Relaxed point defects in RbTe2Sc2Sb2Li3 (R3m)

Each is one defect in a periodic cell, named by the atoms that it adds and removes. Nearby atoms may have rearranged, and its site needn't be the most stable one. Unless it was free, the lattice is the bulk crystal's, which may come from another functional.

Sb in place of one Te atom (Li48Rb16Sb33Sc32Te31, charge -1), relaxed in r2SCAN+rVV10:
160
Lattice="-17.5097 0 0 -8.7548 -15.1638 0 -8.7548 5.0546 15.2932" pbc="T T T"
Rb -8.756 -7.575 0.009
Rb -10.943 -3.787 0.01
Rb -6.569 -3.788 0.011
Rb -8.757 -0.014 -0.001
Te -26.262 -12.642 2.559
Te -21.884 -12.637 2.559
Te -17.508 -12.631 2.551
Te -13.132 -12.634 2.561
Te -24.065 -8.872 2.554
Te -10.95 -8.869 2.554
Te -19.691 -8.849 2.552
Te -15.325 -8.849 2.553
Te -17.507 -5.058 2.56
Sb -8.751 -5.054 2.557
Te -21.857 -5.05 2.554
Te -13.159 -5.047 2.557
Te -19.691 -1.261 2.557
Te -15.324 -1.259 2.558
Te -10.96 -1.244 2.554
Te -6.545 -1.245 2.555
Sc -26.26 -10.103 4.118
Sc -21.883 -10.1 4.123
Sc -17.507 -10.108 4.124
Sc -13.129 -10.099 4.123
Sc -24.132 -6.283 4.062
Sc -19.702 -6.322 4.122
Sc -15.311 -6.322 4.122
Sc -10.877 -6.281 4.061
Sc -8.751 -2.595 4.063
Sc -21.886 -2.529 4.119
Sc -17.506 -2.529 4.121
Sc -13.126 -2.527 4.119
Sc -19.698 1.266 4.12
Sc -15.314 1.267 4.121
Sc -10.933 1.262 4.123
Sc -6.57 1.262 4.123
Sb -28.454 -11.376 5.779
Sb -24.074 -11.375 5.78
Sb -19.696 -11.371 5.778
Sb -15.323 -11.371 5.778
Sb -26.264 -7.596 5.786
Sb -21.885 -7.584 5.774
Sb -17.509 -7.586 5.779
Sb -13.132 -7.583 5.774
Sb -24.062 -3.784 5.785
Sb -19.694 -3.792 5.78
Sb -15.323 -3.791 5.78
Sb -10.955 -3.784 5.786
Sb -21.885 0.003 5.78
Sb -17.509 0.001 5.777
Sb -13.133 0.003 5.78
Sb -8.754 0.002 5.773
Li -8.754 -5.055 6.517
Li -26.264 -12.636 6.566
Li -21.884 -12.634 6.564
Li -17.509 -12.638 6.563
Li -13.135 -12.634 6.565
Li -24.072 -8.844 6.557
Li -19.699 -8.845 6.564
Li -15.319 -8.845 6.564
Li -10.947 -8.844 6.557
Li -21.885 -5.06 6.558
Li -17.509 -5.059 6.565
Li -13.132 -5.059 6.557
Li -19.698 -1.264 6.566
Li -15.32 -1.264 6.566
Li -10.939 -1.261 6.557
Li -6.569 -1.261 6.558
Li -26.265 -10.103 7.586
Li -21.886 -10.104 7.587
Li -17.51 -10.109 7.589
Li -13.134 -10.105 7.587
Li -24.081 -6.316 7.565
Li -19.701 -6.322 7.588
Li -15.317 -6.322 7.587
Li -10.938 -6.316 7.564
Li -21.893 -2.531 7.587
Li -17.509 -2.53 7.592
Li -13.127 -2.531 7.586
Li -8.755 -2.533 7.565
Li -19.7 1.265 7.592
Li -15.319 1.265 7.592
Li -10.939 1.263 7.586
Li -6.571 1.263 7.587
Li -28.454 -11.372 8.617
Li -24.076 -11.372 8.617
Li -19.698 -11.373 8.616
Li -15.323 -11.373 8.616
Li -26.265 -7.584 8.613
Li -21.89 -7.581 8.608
Li -17.51 -7.584 8.617
Li -13.13 -7.582 8.608
Li -24.075 -3.791 8.613
Li -19.7 -3.793 8.618
Li -15.319 -3.793 8.617
Li -10.944 -3.792 8.612
Li -21.89 -0.001 8.617
Li -17.51 -0.001 8.619
Li -13.13 -0.001 8.617
Li -8.755 -0.003 8.607
Sb -28.455 -8.847 9.414
Sb -24.075 -8.847 9.413
Sb -19.699 -8.847 9.414
Sb -15.322 -8.847 9.414
Sb -26.265 -5.056 9.403
Sb -21.887 -5.057 9.414
Sb -17.51 -5.058 9.41
Sb -13.133 -5.058 9.413
Sb -24.078 -1.263 9.414
Sb -19.7 -1.264 9.409
Sb -15.319 -1.265 9.408
Sb -10.943 -1.264 9.413
Sb -21.89 2.528 9.41
Sb -17.51 2.528 9.41
Sb -13.13 2.528 9.409
Sb -8.755 2.527 9.413
Sc -30.646 -10.111 11.067
Sc -26.268 -10.109 11.067
Sc -21.891 -10.11 11.067
Sc -17.513 -10.111 11.069
Sc -28.455 -6.32 11.066
Sc -24.082 -6.32 11.065
Sc -19.703 -6.322 11.067
Sc -15.323 -6.322 11.067
Sc -26.268 -2.532 11.065
Sc -21.893 -2.53 11.066
Sc -17.512 -2.531 11.064
Sc -13.133 -2.532 11.066
Sc -24.081 1.262 11.068
Sc -19.704 1.263 11.065
Sc -15.323 1.263 11.065
Sc -10.945 1.262 11.067
Te -30.643 -7.583 12.647
Te -26.266 -7.583 12.65
Te -21.89 -7.583 12.646
Te -17.512 -7.584 12.649
Te -28.454 -3.793 12.65
Te -24.077 -3.792 12.649
Te -19.698 -3.794 12.645
Te -15.323 -3.795 12.645
Te -26.266 -0.002 12.647
Te -21.89 0.001 12.644
Te -17.511 0 12.628
Te -13.132 0 12.644
Te -24.079 3.79 12.649
Te -19.703 3.789 12.644
Te -15.321 3.79 12.644
Te -10.944 3.791 12.649
Rb -30.646 -10.106 15.286
Rb -21.886 -10.105 15.285
Rb -17.512 -10.105 15.284
Rb -28.459 -6.316 15.286
Rb -24.075 -6.315 15.285
Rb -19.699 -6.316 15.285
Rb -15.324 -6.316 15.285
Rb -26.266 -2.52 15.286
Rb -21.873 -2.513 15.292
Rb -13.149 -2.514 15.292
Rb -24.078 1.27 15.286
Rb -10.944 1.27 15.286
